Relaxed structures: Im-3m Na(110) on P63/mmc Mg(0001)

12 cells of Na(110) on 17 of Mg(0001), with [001] along [5-4-10]; the film is strained by +0.7% and −2.8% in the plane and +1.0% along its normal. The learned potential PET-MAD placed the film on the substrate, for up to three pairs of terminations. DFT then relaxed up to 6 Å on each side of the interface, with the rest of the substrate held and the rest of the film rigid, and the same atoms of each slab alone.

The interface (Mg85Na48), relaxed in r2SCAN+rVV10:
133
Lattice="-1.5709 8.1625 0 -17.2797 -2.7208 0 0 0 35.84" pbc="T T F"
Mg -15.709 -1.814 6.799
Mg -12.567 -1.814 6.799
Mg -17.279 0.907 6.799
Mg -14.138 0.907 6.799
Mg -10.996 0.907 6.799
Mg -7.854 0.907 6.799
Mg -4.713 0.907 6.799
Mg -1.571 0.907 6.799
Mg -15.709 3.628 6.799
Mg -12.567 3.628 6.799
Mg -9.425 3.628 6.799
Mg -6.283 3.628 6.799
Mg -3.142 3.628 6.799
Mg -10.996 6.349 6.799
Mg -7.854 6.349 6.799
Mg -4.713 6.349 6.799
Mg -1.571 6.349 6.799
Mg -17.278 -0.908 9.416
Mg -14.137 -0.908 9.416
Mg -10.995 -0.908 9.416
Mg -7.853 -0.908 9.416
Mg -15.708 1.813 9.416
Mg -12.566 1.813 9.416
Mg -9.424 1.813 9.416
Mg -6.282 1.813 9.416
Mg -3.14 1.813 9.416
Mg -17.278 4.534 9.416
Mg -14.137 4.534 9.416
Mg -10.995 4.534 9.416
Mg -7.853 4.534 9.416
Mg -4.711 4.534 9.416
Mg -1.57 4.534 9.416
Mg -6.282 7.255 9.416
Mg -3.14 7.254 9.416
Mg -15.709 -1.814 12.013
Mg -12.567 -1.814 12.013
Mg -17.28 0.907 12.013
Mg -14.138 0.907 12.013
Mg -10.996 0.907 12.013
Mg -7.854 0.907 12.013
Mg -4.713 0.907 12.013
Mg -1.571 0.907 12.013
Mg -15.709 3.628 12.013
Mg -12.567 3.628 12.013
Mg -9.425 3.628 12.013
Mg -6.284 3.628 12.013
Mg -3.142 3.628 12.013
Mg -10.996 6.349 12.013
Mg -7.854 6.349 12.013
Mg -4.713 6.349 12.013
Mg -1.571 6.349 12.013
Mg -15.711 1.821 14.544
Mg -6.277 1.824 14.542
Mg -17.285 -0.903 14.563
Mg -14.14 -0.89 14.572
Mg -11.002 -0.89 14.61
Mg -7.864 -0.9 14.563
Mg -12.555 1.84 14.59
Mg -9.428 1.825 14.588
Mg -3.14 1.839 14.61
Mg -17.297 4.548 14.569
Mg -7.871 4.548 14.558
Mg -14.145 4.553 14.579
Mg -10.999 4.553 14.598
Mg -4.704 4.559 14.568
Mg -1.574 4.554 14.6
Mg -6.295 7.277 14.586
Mg -3.148 7.271 14.594
Mg -7.811 0.888 17.133
Mg -15.767 3.589 17.128
Mg -6.307 3.638 17.073
Mg -15.692 -1.82 17.19
Mg -12.618 -1.807 17.241
Mg -17.276 0.845 17.154
Mg -4.721 0.947 17.248
Mg -1.572 0.886 17.24
Mg -14.132 0.96 17.158
Mg -12.598 3.684 17.241
Mg -7.884 6.313 17.202
Mg -4.77 6.371 17.203
Mg -11.003 0.888 17.303
Mg -9.439 3.567 17.258
Mg -3.16 3.662 17.312
Mg -1.583 6.336 17.292
Mg -10.985 6.355 17.252
Na -16.934 -2.481 20.172
Na -11.098 -1.49 20.189
Na -5.355 -0.613 20.163
Na -14.444 -0.08 20.159
Na -8.708 1.002 20.182
Na -17.633 1.771 20.181
Na -2.849 1.876 20.198
Na -11.937 2.48 20.209
Na -6.124 3.392 20.183
Na -15.095 4.232 20.165
Na -9.44 5.086 20.186
Na -3.625 5.892 20.204
Na -14.024 -1.998 23.234
Na -17.298 -0.389 23.204
Na -2.5 -0.179 23.225
Na -5.765 1.391 23.22
Na -14.792 2.1 23.198
Na -9.045 3.005 23.218
Na -18.091 3.681 23.24
Na -12.296 4.58 23.208
Na -6.554 5.49 23.21
Na -8.271 -1.068 23.252
Na -11.53 0.486 23.251
Na -3.291 3.897 23.257
Na -16.903 -2.443 26.251
Na -11.143 -1.536 26.251
Na -5.383 -0.629 26.251
Na -14.415 0.051 26.251
Na -8.655 0.958 26.251
Na -17.688 1.638 26.251
Na -2.896 1.865 26.251
Na -11.928 2.545 26.251
Na -6.168 3.452 26.251
Na -15.201 4.132 26.251
Na -9.441 5.039 26.251
Na -3.681 5.946 26.251
Na -14.022 -1.986 29.236
Na -8.262 -1.079 29.236
Na -17.295 -0.398 29.236
Na -2.503 -0.172 29.236
Na -11.535 0.509 29.236
Na -5.775 1.415 29.236
Na -14.808 2.096 29.236
Na -9.048 3.003 29.236
Na -18.081 3.683 29.236
Na -3.288 3.91 29.236
Na -12.321 4.59 29.236
Na -6.561 5.497 29.236

The strained slab of Im-3m Na(110) alone (Na48), relaxed in r2SCAN+rVV10:
48
Lattice="-1.5709 8.1625 0 -17.2797 -2.7208 0 0 0 22.4" pbc="T T F"
Na -16.908 -2.435 6.722
Na -11.148 -1.528 6.722
Na -5.388 -0.621 6.722
Na -14.421 0.059 6.722
Na -8.661 0.966 6.722
Na -17.693 1.646 6.722
Na -2.901 1.873 6.722
Na -11.933 2.553 6.722
Na -6.173 3.46 6.722
Na -15.206 4.14 6.722
Na -9.446 5.047 6.722
Na -3.686 5.954 6.722
Na -14.028 -1.981 9.709
Na -8.268 -1.075 9.709
Na -17.3 -0.394 9.709
Na -2.508 -0.168 9.709
Na -11.541 0.513 9.709
Na -5.781 1.42 9.709
Na -14.813 2.1 9.709
Na -9.053 3.007 9.709
Na -18.086 3.687 9.709
Na -3.293 3.914 9.709
Na -12.326 4.594 9.709
Na -6.566 5.501 9.709
Na -16.907 -2.44 12.693
Na -11.147 -1.533 12.693
Na -5.387 -0.626 12.693
Na -14.419 0.054 12.693
Na -8.66 0.961 12.693
Na -17.692 1.641 12.693
Na -2.9 1.868 12.693
Na -11.932 2.548 12.693
Na -6.172 3.455 12.693
Na -15.205 4.135 12.693
Na -9.445 5.042 12.693
Na -3.685 5.949 12.693
Na -14.027 -1.983 15.678
Na -8.267 -1.076 15.678
Na -17.299 -0.396 15.678
Na -2.507 -0.169 15.678
Na -11.539 0.511 15.678
Na -5.779 1.418 15.678
Na -14.812 2.098 15.678
Na -9.052 3.005 15.678
Na -18.085 3.686 15.678
Na -3.292 3.912 15.678
Na -12.325 4.593 15.678
Na -6.565 5.5 15.678
